Relaxed crystal structures

Li4BeO3 (C2221), relaxed in r2SCAN:
{"group": "C222_1", "cell": {"a": 12.641, "b": 4.436, "c": 4.382}, "sites": [["Be", "4a", 0.0715, 0, 0], ["Li", "4a", 0.2527, 0, 0], ["Li", "4a", 0.418, 0, 0], ["Li", "4a", 0.5838, 0, 0], ["Li", "4a", 0.7751, 0, 0], ["O", "4b", 0, 0.2183, 0.25], ["O", "8c", 0.1592, 0.2368, 0.7919]]}

Li4MgO3 (C2221), relaxed in r2SCAN:
{"group": "C222_1", "cell": {"a": 13.538, "b": 4.733, "c": 4.546}, "sites": [["Mg", "4a", 0.0747, 0, 0], ["Li", "4a", 0.2564, 0, 0], ["Li", "4a", 0.4183, 0, 0], ["Li", "4a", 0.5916, 0, 0], ["Li", "4a", 0.7698, 0, 0], ["O", "4b", 0, 0.2698, 0.25], ["O", "8c", 0.1682, 0.2545, 0.7775]]}

NaLi5O3 (Amm2), relaxed in r2SCAN:
{"group": "Amm2", "cell": {"a": 3.319, "b": 3.26, "c": 14.643}, "sites": [["Na", "2b", 0.5, 0, 0.5554], ["Li", "2a", 0, 0, 0.1211], ["Li", "2a", 0, 0, 0.2705], ["Li", "2b", 0.5, 0, 0.7545], ["Li", "2a", 0, 0, 0.421], ["Li", "2b", 0.5, 0, 0.9144], ["O", "2a", 0, 0, -0.0065], ["O", "2a", 0, 0, 0.6866], ["O", "2b", 0.5, 0, 0.3417]]}

Li12O5(O2) (Cmmm), relaxed in r2SCAN:
{"group": "Cmmm", "cell": {"a": 4.697, "b": 14.462, "c": 4.696}, "sites": [["Li", "16r", 0.2596, 0.0921, 0.2596], ["Li", "8m", 0.25, 0.25, 0.2471], ["O", "4i", 0, 0.0508, 0], ["O", "2c", 0.5, 0, 0.5], ["O", "4i", 0, 0.3288, 0], ["O", "4j", 0, 0.1719, 0.5]]}

Li2O (Cmcm), relaxed in r2SCAN:
{"group": "Cmcm", "cell": {"a": 3.29, "b": 28.437, "c": 3.253}, "sites": [["O", "4c", 0, 0.0492, 0.25], ["O", "4c", 0, 0.3706, 0.25], ["O", "4c", 0, 0.2099, 0.25], ["Li", "4c", 0, 0.98, 0.25], ["Li", "4c", 0, 0.905, 0.25], ["Li", "4c", 0, 0.5822, 0.25], ["Li", "4c", 0, 0.8276, 0.25], ["Li", "4c", 0, 0.6668, 0.25], ["Li", "4c", 0, 0.7481, 0.25]]}
